Relaxed point defects in Ag4CdGe2S7 (Cc)

Each is one defect in a periodic cell, named by the atoms that it adds and removes. Nearby atoms may have rearranged, and its site needn't be the most stable one. Unless it was free, the lattice is the bulk crystal's, which may come from another functional.

One interstitial B atom (Ag24BCd6Ge12S42, charge +1), loosely relaxed in r2SCAN:
85
Lattice="-0.6049 0 10.5705 8.7838 -10.2517 -0.0124 8.7838 10.2517 -0.0124" pbc="T T T"
S 2.839 -2.405 0.342
S 11.662 1.039 0.33
S 11.788 -5.831 0.352
Ag 12.623 -1.306 0.635
Ag 12.644 5.54 0.646
Ag 3.874 2.01 0.685
S 15.579 2.19 1.013
S 6.588 -1.115 1.098
S 6.883 5.521 1.085
S 10.608 -2.604 1.518
Cd 7.478 7.981 1.53
Cd 7.41 -5.651 1.617
S 1.855 0.829 1.61
Cd 7.385 1.273 1.631
S 10.657 4.293 1.594
Ge 11.117 -4.672 2.089
Ge 2.296 -1.259 2.119
Ge 11.101 2.208 2.085
S 14.293 -0.957 2.498
S 5.448 -4.363 2.606
S 5.416 2.488 2.641
Ge 14.779 1.18 2.829
Ge 5.917 -2.208 2.914
Ge 6.009 4.612 2.903
S 9.435 -5.684 3.158
S 9.382 1.288 3.188
S 9.394 8.029 3.199
Ag 9.644 -1.221 3.311
Ag 9.785 -8.259 3.577
S 12.9 -4.55 3.625
S 12.893 2.229 3.619
Ag 9.766 5.471 3.571
S 4.047 -1.176 3.706
S 7.489 -8.824 4.463
S 7.496 -1.994 4.475
S 7.501 4.843 4.528
Ag 13.475 -2.178 4.581
Ag 4.537 1.166 4.706
Ag 13.387 4.561 4.684
Ag 8.236 -4.37 5.002
Ag 8.465 9.436 5.142
Ag 8.441 2.604 5.218
S 11.323 -1.022 5.336
S 11.34 5.693 5.542
S 2.508 2.338 5.571
B 10.946 -2.525 5.932
Ag 3.443 -2.22 5.93
Ag 3.655 4.526 5.854
Ag 12.376 1.465 5.954
S 15.262 -2.129 6.343
S 6.474 1.236 6.33
S 6.503 -5.621 6.392
S 10.434 -4.041 6.492
Cd 7.036 -8.111 6.864
Cd 7.09 -1.194 6.904
S 1.528 -0.867 6.871
S 10.301 2.512 6.922
Cd 7.116 5.704 6.911
Ge 2.01 1.207 7.371
Ge 10.793 4.613 7.356
S 5.093 -2.472 7.822
S 5.146 4.375 7.849
S 13.868 0.911 7.879
Ge 5.663 2.233 8.142
Ge 5.651 -4.59 8.173
Ge 14.452 -1.224 8.217
S 9.043 -8.116 8.409
S 9.047 -1.107 8.488
S 9.131 5.618 8.454
Ge 10.262 -2.99 8.917
S 3.775 1.177 8.916
S 12.575 4.573 8.919
Ag 9.575 8.168 8.865
S 12.667 -2.351 9.014
Ag 9.49 1.458 9.002
Ag 9.19 -5.882 9.468
S 7.145 -4.582 9.845
S 7.146 2.003 9.778
S 7.292 8.861 9.75
Ag 4.149 -1.188 9.883
Ag 13.029 2.248 9.963
Ag 4.397 5.624 10.001
Ag 8.262 4.181 10.394
Ag 8.176 -9.4 10.474
Ag 7.925 -2.191 10.545

One interstitial B atom (Ag24BCd6Ge12S42, charge +2, atomic moments summing to 0.7 μB), loosely relaxed in r2SCAN:
85
Lattice="-0.6049 0 10.5705 8.7838 -10.2517 -0.0124 8.7838 10.2517 -0.0124" pbc="T T T"
S 11.562 1.144 0.152
S 11.607 -5.716 0.264
S 2.678 -2.35 0.374
Ag 4.115 -4.337 0.461
Ag 12.555 -1.187 0.643
Ag 3.747 2.217 0.666
S 6.72 -1.363 1.017
S 15.608 2.079 1.003
S 6.75 5.542 0.969
S 10.561 -2.489 1.546
Cd 7.219 1.052 1.511
Cd 7.265 7.959 1.514
Cd 7.375 -5.715 1.585
S 1.807 0.92 1.619
Ge 11.029 -4.591 2.049
Ge 11.247 2.118 2.032
S 10.361 4.219 2.083
Ge 2.247 -1.149 2.156
S 5.402 2.425 2.543
S 5.395 -4.415 2.587
S 14.158 -0.988 2.582
Ge 14.833 1.107 2.83
Ge 5.914 -2.265 2.889
Ge 5.988 4.585 2.875
S 9.183 8.318 3.148
S 9.339 -5.569 3.16
S 9.328 1.547 3.187
B 9.183 3.397 3.231
S 12.798 -4.548 3.539
Ag 9.797 -8.09 3.595
S 12.949 2.244 3.558
S 4.036 -1.191 3.666
Ag 9.839 -1.847 3.783
S 8.069 4.249 4.314
Ag 9.527 6.303 4.371
S 7.508 -8.818 4.471
S 7.431 -1.894 4.471
Ag 4.421 1.215 4.576
Ag 13.219 -2.306 4.688
Ag 13.375 4.51 4.672
Ag 8.411 -4.178 5.145
Ag 8.319 9.451 5.323
S 11.272 -1.001 5.588
S 2.514 2.419 5.62
S 11.497 5.763 5.721
Ag 12.264 -5.477 5.808
Ag 12.41 1.252 5.787
Ag 3.544 -2.059 5.996
Ag 8.3 2.347 6.1
S 6.487 -5.574 6.336
S 15.199 -2.307 6.3
S 6.23 1.118 6.403
S 10.296 -4.24 6.836
Cd 7.167 -7.99 6.886
Cd 7.065 -1.28 6.931
S 1.528 -0.829 6.86
S 10.555 2.523 6.995
Ge 10.755 -2.17 7.379
Ge 1.977 1.26 7.387
Cd 7.167 5.771 7.412
Ge 10.901 4.631 7.485
S 13.958 0.917 7.743
S 5.128 4.357 7.74
S 5.109 -2.51 7.944
Ge 14.413 -1.22 8.101
Ge 5.708 -4.635 8.195
Ge 5.575 2.214 8.228
S 9.094 -8.039 8.5
S 9.054 -1.235 8.491
Ag 9.291 1.275 8.725
S 9.302 5.653 8.669
Ag 9.541 -5.468 8.819
S 12.526 -2.218 8.923
Ag 9.502 8.364 8.883
S 3.713 1.171 9.002
S 12.659 4.503 9.013
S 7.149 8.766 9.704
S 7.236 -4.928 9.766
Ag 13.003 -4.604 9.838
S 7.158 2.096 9.8
Ag 13.148 2.025 9.902
Ag 4.118 -1.242 9.997
Ag 8.211 -9.529 10.396
Ag 8.129 -2.683 10.415
Ag 8.178 4.337 10.538

One interstitial Li atom (Ag24Cd6Ge12LiS42, charge +1), relaxed in r2SCAN:
85
Lattice="-0.6049 0 10.5705 8.7838 -10.2517 -0.0124 8.7838 10.2517 -0.0124" pbc="T T T"
S 2.841 -2.367 0.342
S 11.634 1.078 0.335
S 11.753 -5.765 0.368
Ag 3.686 2.012 0.594
Ag 12.562 5.534 0.646
Ag 12.542 -1.243 0.787
S 6.775 -1.3 1.083
S 15.559 2.117 1.074
S 6.708 5.638 1.206
Cd 7.392 -5.703 1.635
S 10.609 -2.635 1.628
S 10.592 4.259 1.645
Cd 7.445 8.117 1.644
S 1.787 0.817 1.685
Cd 7.44 1.06 1.762
Ge 11.103 2.184 2.146
Ge 11.069 -4.715 2.187
Ge 2.305 -1.269 2.152
S 5.428 2.497 2.488
S 5.415 -4.413 2.577
S 14.219 -0.97 2.642
Ge 5.956 -2.286 2.904
Ge 14.753 1.176 2.918
Ge 5.906 4.624 3.026
S 9.363 -5.678 3.239
S 9.399 8.002 3.227
S 9.446 1.167 3.259
Ag 9.795 -1.427 3.612
Ag 9.704 5.429 3.636
Ag 9.795 -8.22 3.684
S 4.082 -1.218 3.689
S 12.877 2.248 3.679
S 12.79 -4.65 3.804
S 7.489 -8.848 4.534
S 7.483 -2.013 4.495
Ag 4.553 1.147 4.586
S 7.44 4.798 4.61
Ag 4.595 -5.657 4.702
Ag 13.297 -2.274 4.721
Ag 8.478 -4.233 5.203
Ag 8.517 2.587 5.191
Ag 8.435 9.401 5.177
S 11.301 -1.055 5.602
S 2.602 2.327 5.632
S 11.333 5.716 5.554
Ag 3.485 -2.21 5.995
Ag 12.272 1.275 5.964
Ag 12.23 -5.599 6.191
S 6.485 1.208 6.283
S 6.488 -5.559 6.365
S 15.231 -2.171 6.36
Cd 7.159 -7.964 6.929
Cd 7.08 -1.239 6.904
S 1.514 -0.884 6.895
S 10.273 -4.243 6.98
S 10.305 2.541 6.959
Cd 7.062 5.668 7.002
Ge 10.739 -2.144 7.405
Ge 1.992 1.191 7.398
Ge 10.799 4.642 7.376
S 13.954 1.012 7.844
S 5.113 -2.476 7.909
S 5.15 4.317 8.048
Ge 5.671 2.151 8.091
Ge 5.671 -4.608 8.2
Ge 14.456 -1.125 8.159
S 9.139 -8.039 8.513
S 9.044 -1.185 8.505
S 9.134 5.667 8.469
S 12.515 -2.063 8.935
S 3.801 1.101 8.913
S 12.571 4.568 8.929
Ag 9.501 8.243 8.926
Ag 9.532 -5.474 9
Ag 9.434 1.355 8.959
S 7.188 -4.879 9.806
S 7.175 8.807 9.78
S 7.059 1.962 9.856
Ag 4.24 -1.175 10.038
Ag 13.05 2.223 9.967
Ag 8.599 3.909 10.181
Ag 8.175 -2.644 10.444
Ag 8.175 -9.467 10.451
Ag 12.816 -3.927 10.487
Li 5.314 3.745 10.527

One interstitial Li atom (Ag24Cd6Ge12LiS42, charge -1), loosely relaxed in r2SCAN:
85
Lattice="-0.6049 0 10.5705 8.7838 -10.2517 -0.0124 8.7838 10.2517 -0.0124" pbc="T T T"
S 2.817 -2.326 0.338
S 11.661 1.075 0.29
Ag 12.5 5.578 0.638
S 11.788 -5.718 0.68
Ag 12.564 -1.297 0.724
Ag 3.995 2.1 0.858
S 6.741 -1.656 0.968
S 7.019 5.491 0.966
S 15.584 2.14 1.055
Cd 7.484 0.664 1.45
Cd 7.346 -5.653 1.632
S 10.492 -2.492 1.572
S 1.879 0.895 1.632
Cd 7.444 7.859 1.596
S 10.565 4.258 1.683
Ge 2.295 -1.2 2.145
Ge 11.122 2.161 2.102
Ge 11.024 -4.477 2.389
Li 8.17 3.543 2.405
S 5.837 2.167 2.524
S 5.324 -4.476 2.612
S 14.284 -1 2.565
Ge 5.54 4.62 2.747
Ge 5.908 -2.353 2.907
Ge 14.807 1.133 2.869
S 9.257 -5.584 3.245
S 9.36 1.301 3.163
S 9.394 8.094 3.231
Ag 9.785 -8.115 3.578
Ag 9.717 -1.28 3.578
S 12.899 2.168 3.632
S 4.085 -1.202 3.667
Ag 9.717 5.544 3.721
S 12.421 -4.142 4.067
S 7.38 4.872 4.41
S 7.515 -8.836 4.511
S 7.449 -2.036 4.485
Ag 4.658 1.252 4.555
Ag 13.347 4.451 4.69
Ag 13.273 -1.844 4.765
Ag 8.442 9.429 5.247
Ag 8.463 -4.242 5.283
Ag 8.371 2.732 5.277
S 2.613 2.269 5.566
S 11.415 5.743 5.57
S 11.12 -0.945 5.686
Ag 12.164 -5.643 6.04
Ag 3.481 -2.141 5.977
Ag 12.33 1.292 5.954
S 6.449 -5.602 6.351
S 15.217 -2.152 6.363
S 6.462 1.234 6.377
Cd 7.091 5.603 6.788
Cd 7.189 -7.992 6.94
Cd 7.118 -1.189 6.907
S 10.313 2.567 6.878
S 1.533 -0.857 6.963
S 10.221 -4.265 7.084
Ge 2.049 1.232 7.407
Ge 10.786 4.658 7.356
Ge 10.729 -2.163 7.458
S 13.95 0.996 7.842
S 5.149 -2.493 7.887
S 5.136 4.363 7.892
Ge 5.653 -4.639 8.186
Ge 14.443 -1.156 8.184
Ge 5.681 2.229 8.202
S 9.106 5.709 8.369
S 9.201 -7.93 8.471
S 9.04 -1.183 8.565
Ag 9.484 1.384 8.884
S 12.533 4.582 8.938
S 12.56 -2.225 8.957
S 3.791 1.201 8.995
Ag 9.409 8.255 8.963
Ag 9.756 -5.355 9.265
S 7.176 -5.079 9.741
S 7.204 2.008 9.811
S 7.153 8.957 9.832
Ag 4.197 -1.145 9.939
Ag 13.077 2.24 9.957
Ag 4.351 5.648 10.055
Ag 8.256 -2.902 10.305
Ag 8.32 4.256 10.259
Ag 8.275 -9.349 10.399

One interstitial Li atom (Ag24Cd6Ge12LiS42, atomic moments summing to 0.7 μB), relaxed in r2SCAN:
85
Lattice="-0.6049 0 10.5705 8.7838 -10.2517 -0.0124 8.7838 10.2517 -0.0124" pbc="T T T"
S 2.817 -2.326 0.342
S 11.641 1.075 0.299
S 11.739 -5.726 0.52
Ag 12.543 5.596 0.638
Ag 12.574 -1.282 0.693
Ag 3.929 2.125 0.784
S 6.747 -1.551 1.001
S 6.938 5.507 1.027
S 15.572 2.134 1.065
Cd 7.38 0.804 1.488
S 10.54 -2.51 1.593
S 1.863 0.895 1.64
Cd 7.431 7.92 1.599
Cd 7.36 -5.673 1.653
S 10.583 4.267 1.676
Ge 2.294 -1.196 2.141
Ge 11.12 2.159 2.113
Ge 11.036 -4.551 2.256
Li 8.319 3.544 2.457
S 5.349 -4.456 2.616
S 14.254 -1.001 2.569
S 5.672 2.309 2.58
Ge 5.916 -2.327 2.912
Ge 14.788 1.133 2.88
Ge 5.736 4.654 2.861
S 9.314 -5.6 3.236
S 9.329 1.296 3.161
S 9.382 8.102 3.222
Ag 9.782 -8.151 3.609
Ag 9.709 -1.31 3.583
S 12.88 2.174 3.649
S 4.079 -1.196 3.672
Ag 9.806 5.6 3.691
S 12.617 -4.356 3.878
S 7.494 -8.82 4.516
S 7.448 -2.018 4.496
S 7.464 4.858 4.453
Ag 4.604 1.196 4.617
Ag 13.302 -2.028 4.738
Ag 13.344 4.473 4.695
Ag 8.431 -4.24 5.241
Ag 8.45 9.456 5.227
Ag 8.382 2.651 5.297
S 11.203 -1.02 5.625
S 2.589 2.306 5.591
S 11.411 5.752 5.61
Ag 12.181 -5.597 6.033
Ag 3.491 -2.126 5.982
Ag 12.285 1.26 5.965
S 6.455 -5.597 6.364
S 15.239 -2.156 6.355
S 6.45 1.231 6.38
Cd 7.156 -8.001 6.947
Cd 7.108 -1.197 6.918
S 1.531 -0.847 6.946
S 10.311 2.565 6.91
Cd 7.118 5.642 6.862
S 10.238 -4.266 7.002
Ge 10.743 -2.176 7.424
Ge 2.021 1.241 7.413
Ge 10.793 4.652 7.391
S 13.928 0.975 7.845
S 5.138 -2.482 7.895
S 5.144 4.379 7.878
Ge 5.653 -4.626 8.193
Ge 14.44 -1.168 8.178
Ge 5.66 2.238 8.195
S 9.121 5.705 8.43
S 9.158 -7.967 8.493
S 9.065 -1.186 8.531
S 12.558 -2.238 8.942
Ag 9.458 1.371 8.899
Ag 9.44 8.276 8.949
S 3.781 1.2 8.99
S 12.549 4.57 8.953
Ag 9.634 -5.383 9.13
S 7.163 -5.004 9.777
S 7.18 2.02 9.815
S 7.159 8.906 9.814
Ag 4.203 -1.151 9.951
Ag 13.07 2.216 9.969
Ag 4.325 5.675 10.017
Ag 8.256 -2.827 10.336
Ag 8.304 4.234 10.296
Ag 8.237 -9.39 10.431

One interstitial Zn atom (Ag24Cd6Ge12S42Zn, charge +2), relaxed in r2SCAN:
85
Lattice="-0.6049 0 10.5705 8.7838 -10.2517 -0.0124 8.7838 10.2517 -0.0124" pbc="T T T"
S 11.649 1.164 0.298
S 2.67 -2.226 0.416
S 11.644 -5.807 0.487
Ag 12.602 5.666 0.643
Ag 12.63 -1.123 0.686
S 15.604 2.199 1.084
S 6.756 5.599 1.092
S 6.827 -1.271 1.167
Cd 7.354 -5.6 1.649
S 10.669 -2.477 1.585
Cd 7.401 1.199 1.582
Zn 3.439 2.53 1.57
S 10.648 4.37 1.649
Cd 7.42 8.021 1.638
S 1.781 0.912 1.826
Ge 11.094 2.265 2.095
Ge 11.079 -4.511 2.229
Ge 2.312 -1.269 2.38
S 5.391 -4.335 2.644
S 14.245 -0.931 2.601
S 5.415 2.531 2.658
Ge 14.745 1.215 2.887
Ge 6.012 -2.232 3
Ge 5.934 4.734 2.952
S 9.375 1.288 3.166
S 9.331 -5.415 3.269
S 9.347 8.055 3.329
Ag 9.764 -1.256 3.547
Ag 9.624 -7.872 3.677
S 12.853 -4.461 3.746
S 12.858 2.261 3.658
Ag 9.782 5.44 3.689
S 4.126 -1.136 3.794
S 7.468 -8.816 4.525
S 7.456 4.899 4.54
S 7.529 -1.965 4.584
Ag 13.34 4.552 4.721
Ag 13.321 -1.997 4.754
Ag 4.677 1.17 4.827
Ag 8.589 2.71 5.144
Ag 8.295 9.435 5.254
Ag 8.444 -4.181 5.395
S 2.606 2.398 5.478
S 11.23 -1.022 5.631
S 11.358 5.771 5.623
Ag 12.292 1.266 5.949
Ag 12.246 -5.508 5.983
Ag 3.487 -2.182 6.085
S 6.483 -5.599 6.372
S 15.207 -2.164 6.415
S 6.63 1.377 6.354
S 1.496 -0.827 6.817
S 10.349 2.588 6.934
Cd 7.122 -8.012 6.955
S 10.338 -4.238 7.033
Cd 7.158 -1.066 6.975
Cd 7.119 5.682 6.987
Ge 2.033 1.255 7.242
Ge 10.81 4.669 7.426
Ge 10.779 -2.128 7.462
S 5.202 -2.462 7.897
S 13.922 0.979 7.88
S 5.103 4.423 7.898
Ge 5.707 -4.614 8.196
Ge 14.441 -1.151 8.237
Ge 5.726 2.319 8.159
S 9.203 -8.017 8.448
S 3.938 0.926 8.532
S 9.13 5.667 8.533
S 9.111 -1.148 8.582
Ag 9.429 8.209 8.752
Ag 9.475 1.417 8.913
Ag 9.536 -5.526 8.966
S 12.564 -2.207 9.014
S 12.595 4.622 8.976
S 7.219 -4.853 9.816
S 7.185 2.077 9.809
S 7.22 8.901 9.835
Ag 13.022 -4.576 9.976
Ag 13.098 2.262 9.979
Ag 4.387 -1.92 10.2
Ag 8.189 -9.326 10.406
Ag 2.622 0.413 10.434
Ag 8.206 -2.633 10.456
Ag 8.202 4.281 10.511

One interstitial Zn atom (Ag24Cd6Ge12S42Zn), loosely relaxed in r2SCAN:
85
Lattice="-0.6049 0 10.5705 8.7838 -10.2517 -0.0124 8.7838 10.2517 -0.0124" pbc="T T T"
Ag 8.656 4.37 0.041
S 11.661 1.169 0.169
S 2.807 -2.381 0.313
S 11.717 -5.794 0.465
Ag 12.541 -1.165 0.679
Ag 12.571 5.562 0.692
S 6.847 5.962 0.863
S 6.733 -1.541 0.952
S 15.597 2.176 1.044
S 10.577 -2.53 1.515
Cd 7.404 8.298 1.53
Cd 7.547 -5.675 1.617
Cd 7.421 0.856 1.554
Ag 3.92 2.488 1.589
S 1.929 0.817 1.681
S 10.579 4.314 1.675
Ge 11.131 2.213 2.006
Ge 2.259 -1.309 2.139
Ge 11.137 -4.541 2.199
Ge 5.844 4.562 2.375
S 5.504 -4.532 2.552
S 14.18 -0.863 2.585
Ge 5.925 -2.371 2.845
Ge 14.76 1.255 2.879
S 9.483 1.153 3.067
S 5.528 1.361 3.09
S 9.28 8.076 3.212
S 9.461 -5.591 3.261
Ag 9.874 -8.166 3.629
S 12.909 -4.395 3.606
Ag 9.811 -1.423 3.57
S 12.868 2.319 3.598
Ag 9.641 5.58 3.621
S 3.895 -1.748 3.722
S 7.474 -1.997 4.417
S 7.522 -8.767 4.478
S 7.298 4.679 4.557
Ag 13.311 -2.095 4.705
Zn 6.441 2.597 4.714
Ag 13.296 4.651 4.676
Ag 9.176 2.952 4.786
Ag 4.111 0.341 5.093
Ag 8.494 -4.187 5.227
Ag 8.407 9.475 5.21
S 11.25 -0.994 5.582
S 11.269 5.751 5.617
S 2.636 2.299 5.672
Ag 12.335 -5.566 5.777
Ag 12.284 1.315 5.844
S 6.446 -5.513 6.317
Ag 3.358 -2.231 6.347
S 15.241 -2.166 6.335
S 6.241 1.183 6.564
Cd 7.16 -1.299 6.826
Cd 7.132 -7.928 6.882
S 10.384 -4.243 6.901
Cd 7.149 5.655 6.941
S 1.445 -0.777 6.986
S 10.32 2.541 6.955
Ge 10.796 -2.139 7.385
Ge 10.783 4.634 7.437
Ge 1.98 1.301 7.512
S 13.91 1.021 7.744
S 5.082 4.413 7.855
S 5.209 -2.444 7.987
Ge 14.454 -1.103 8.127
Ge 5.681 -4.61 8.196
Ge 5.531 2.303 8.369
S 9.076 -7.898 8.497
S 9.064 -1.212 8.48
S 9.099 5.59 8.54
S 12.558 -2.136 8.931
Ag 9.307 1.354 8.894
Ag 9.425 8.116 8.898
Ag 9.715 -5.386 8.974
S 12.574 4.602 8.959
S 3.649 1.326 9.164
S 7.241 -5.027 9.719
S 16.014 -1.158 9.692
Ag 12.993 -4.521 9.929
S 7.116 2.116 9.922
Ag 13.155 2.229 9.901
Ag 4.131 -1.024 10.002
Ag 8.211 -2.804 10.331
Ag 8.298 -9.254 10.518

One interstitial Zn atom (Ag24Cd6Ge12S42Zn, charge +1, atomic moments summing to 0.8 μB), loosely relaxed in r2SCAN:
85
Lattice="-0.6049 0 10.5705 8.7838 -10.2517 -0.0124 8.7838 10.2517 -0.0124" pbc="T T T"
Ag 8.707 4.329 -0.002
S 11.651 1.178 0.159
S 2.818 -2.363 0.3
S 11.703 -5.753 0.438
Ag 12.552 -1.139 0.661
Ag 12.555 5.574 0.687
S 6.727 -1.52 0.95
S 15.612 2.134 1.029
S 6.781 5.773 0.968
S 10.579 -2.497 1.518
Cd 7.461 0.842 1.541
Cd 7.375 8.178 1.546
Cd 7.5 -5.71 1.623
S 2.012 0.884 1.645
Ag 3.964 2.678 1.662
S 10.577 4.316 1.681
Ge 11.142 2.214 2.005
Ge 2.295 -1.257 2.108
Ge 11.086 -4.52 2.176
S 5.477 -4.528 2.561
S 14.184 -0.897 2.576
Ge 5.732 4.602 2.584
Ge 5.934 -2.377 2.836
Ge 14.769 1.226 2.866
S 9.488 1.159 3.073
S 5.571 1.531 3.06
S 9.309 8.114 3.174
S 9.437 -5.575 3.253
Ag 9.866 -8.161 3.59
Ag 9.829 -1.402 3.585
S 12.879 2.295 3.594
Ag 9.674 5.622 3.615
S 12.849 -4.378 3.661
S 3.938 -1.645 3.701
S 7.481 -1.968 4.399
S 7.527 -8.767 4.462
S 7.261 4.673 4.513
Ag 13.341 -2.066 4.724
Ag 13.285 4.631 4.684
Zn 6.526 2.547 4.836
Ag 9.227 2.992 4.753
Ag 4.163 0.397 5.093
Ag 8.466 -4.173 5.231
Ag 8.439 9.492 5.181
S 11.271 -1.008 5.593
S 11.259 5.75 5.613
S 2.615 2.296 5.652
Ag 12.26 -5.571 5.823
Ag 12.274 1.321 5.864
S 6.439 -5.523 6.325
Ag 3.383 -2.223 6.269
S 15.27 -2.154 6.335
S 6.253 1.113 6.585
Cd 7.19 -1.407 6.843
Cd 7.123 -7.944 6.867
S 10.35 -4.251 6.92
S 10.298 2.552 6.944
S 1.464 -0.791 6.958
Cd 7.131 5.688 6.953
Ge 10.8 -2.151 7.394
Ge 10.778 4.64 7.44
Ge 1.973 1.288 7.494
S 13.919 0.997 7.76
S 5.093 4.396 7.827
S 5.184 -2.455 7.967
Ge 14.461 -1.123 8.141
Ge 5.661 -4.618 8.199
Ge 5.519 2.285 8.362
S 9.056 -7.949 8.494
S 9.081 -1.207 8.487
S 9.089 5.608 8.536
Ag 9.63 -5.452 8.947
S 12.565 -2.159 8.937
Ag 9.297 1.359 8.886
Ag 9.449 8.151 8.884
S 12.557 4.59 8.965
S 3.639 1.324 9.151
S 7.212 -4.998 9.742
S 7.215 8.996 9.745
Ag 13.013 -4.515 9.878
S 7.102 2.103 9.911
Ag 13.156 2.222 9.904
Ag 4.143 -1.029 9.971
Ag 8.201 -2.781 10.338
Ag 8.315 -9.332 10.517

One interstitial Al atom (Ag24AlCd6Ge12S42, charge +3), relaxed in r2SCAN:
85
Lattice="-0.6049 0 10.5705 8.7838 -10.2517 -0.0124 8.7838 10.2517 -0.0124" pbc="T T T"
S 11.632 -5.712 0.283
S 2.91 -2.325 0.396
S 11.517 1.075 0.363
Ag 3.987 -4.659 0.506
Ag 12.63 -1.218 0.632
Ag 3.795 2.213 0.794
S 6.629 -1.225 1.052
S 15.541 2.1 1.052
S 6.976 5.118 1.233
Al 7.391 2.845 1.368
S 10.685 4.495 1.472
Cd 7.366 -5.705 1.559
S 10.565 -2.524 1.581
S 1.804 0.905 1.647
Cd 7.573 8.68 1.614
Ge 11.1 2.426 2.015
Ge 11.009 -4.673 2.083
Ge 2.312 -1.175 2.159
Cd 8.656 -0.562 2.416
S 5.407 -4.441 2.596
S 14.155 -0.921 2.609
S 5.547 2.409 2.657
Ge 5.856 -2.299 2.842
S 8.987 1.89 2.843
Ge 14.652 1.241 2.895
Ge 5.841 4.613 3.116
S 9.327 -5.592 3.197
S 9.373 8.113 3.218
Ag 9.67 5.535 3.496
Ag 9.71 -8.173 3.641
S 12.764 -4.515 3.681
S 4.056 -1.195 3.702
S 12.747 2.314 3.652
Ag 10.383 -2.191 4.001
S 7.476 -1.91 4.398
S 7.392 -8.771 4.502
S 7.422 4.997 4.609
Ag 4.568 -5.635 4.757
Ag 13.236 -2.143 4.755
Ag 4.535 1.033 4.834
Ag 8.457 -4.135 5.182
Ag 8.399 9.512 5.208
Ag 8.303 2.767 5.34
S 11.283 5.774 5.459
S 2.567 2.378 5.568
S 11.261 -0.896 5.791
Ag 12.214 -5.552 6.04
Ag 3.436 -2.186 5.988
Ag 12.313 1.469 5.995
S 6.52 -5.528 6.309
S 15.191 -2.079 6.335
S 6.48 1.266 6.444
Cd 7.095 -7.959 6.925
S 10.282 -4.194 6.916
Cd 7.176 -1.182 6.918
S 1.516 -0.804 6.881
S 10.247 2.624 6.881
Cd 7.145 5.823 7.026
Ge 10.811 4.72 7.303
Ge 1.984 1.281 7.374
Ge 10.785 -2.149 7.545
S 5.161 -2.434 7.812
S 13.896 1.011 7.906
S 5.172 4.438 7.886
Ge 5.681 -4.577 8.135
Ge 14.4 -1.132 8.176
Ge 5.603 2.293 8.205
S 9.081 -8.043 8.496
S 9.211 5.762 8.46
S 9.072 -1.17 8.604
Ag 9.48 -5.517 8.848
Ag 9.547 1.344 8.839
S 12.601 4.552 8.826
S 12.589 -2.288 9.003
S 3.728 1.274 8.993
Ag 9.664 8.386 8.982
S 7.194 8.658 9.705
S 7.188 -4.846 9.752
Ag 4.136 -1.124 9.78
S 7.093 1.896 9.914
Ag 12.993 2.141 10.028
Ag 8.696 3.881 10.022
Ag 4.467 5.338 10.134
Ag 8.253 -9.627 10.391
Ag 7.956 -2.557 10.448

One interstitial Al atom (Ag24AlCd6Ge12S42, charge +1), loosely relaxed in r2SCAN:
85
Lattice="-0.6049 0 10.5705 8.7838 -10.2517 -0.0124 8.7838 10.2517 -0.0124" pbc="T T T"
Ag 8.521 -9.333 0.026
Ag 5.168 2.626 0.225
S 2.774 -2.387 0.302
S 11.558 1.094 0.356
Ag 12.656 -1.168 0.615
Ag 12.552 5.555 0.651
S 11.622 -6.062 0.807
S 6.76 -1.401 1.054
S 6.677 5.67 1.073
S 15.463 2.225 1.174
S 2.049 0.855 1.401
Cd 7.613 0.944 1.404
S 10.681 -2.546 1.515
Cd 7.373 -5.564 1.626
Cd 7.43 8.093 1.64
S 10.577 4.327 1.701
Ge 2.389 -1.266 2.125
Ge 11.028 2.228 2.15
Ge 11.035 -4.526 2.346
Al 3.289 2.482 2.402
S 5.365 -4.42 2.627
S 14.194 -0.945 2.596
S 5.623 2.56 2.635
Ge 5.996 -2.32 2.939
Ge 14.637 1.198 2.967
Ge 5.957 4.806 2.982
S 9.322 1.226 3.218
S 9.411 8.19 3.224
Ag 9.306 -8.253 3.336
S 9.259 -5.438 3.317
Ag 9.794 -1.314 3.482
S 4.109 -1.252 3.679
S 12.75 2.213 3.744
Ag 9.834 5.621 3.683
S 12.887 -4.364 3.772
S 7.558 -2.069 4.496
S 2.723 2.565 4.512
S 7.515 4.94 4.536
S 7.323 -8.851 4.626
Ag 13.284 4.547 4.715
Ag 13.414 -1.961 4.821
Ag 4.358 0.817 5.152
Ag 8.398 2.649 5.176
Ag 8.551 9.545 5.274
Ag 8.401 -4.287 5.49
S 11.214 -1.175 5.622
S 11.367 5.843 5.658
Ag 12.155 -5.696 5.928
Ag 12.205 1.128 6.025
Ag 3.429 -2.023 6.079
S 6.512 1.143 6.315
S 6.408 -5.655 6.394
S 15.302 -2.148 6.429
Cd 7.191 -1.291 6.919
S 1.602 -0.605 6.939
S 10.287 2.602 6.853
Cd 7.054 5.647 6.99
Cd 7.097 -8.023 7.117
S 10.329 -4.398 7.113
Ge 2.087 1.612 7.352
Ge 10.769 4.678 7.411
Ge 10.804 -2.277 7.471
S 5.082 4.236 7.799
S 5.173 -2.501 7.878
S 13.851 0.896 7.924
Ge 5.651 -4.642 8.215
Ge 5.736 2.107 8.154
Ge 14.464 -1.213 8.256
S 9.095 5.696 8.501
S 9.132 -1.248 8.551
S 9.01 -8.126 8.699
Ag 9.586 1.287 8.799
Ag 9.536 8.27 8.757
Ag 9.594 -5.733 9.044
S 12.597 -2.348 9.005
S 3.967 1.046 9.032
S 12.542 4.558 8.97
S 7.334 2.135 9.74
S 7.207 -4.91 9.789
S 7.257 8.836 9.821
Ag 4.149 5.379 9.911
Ag 4.224 -1.336 9.962
Ag 13.004 2.189 10.01
Ag 8.175 -2.702 10.44
Ag 8.159 4.421 10.529
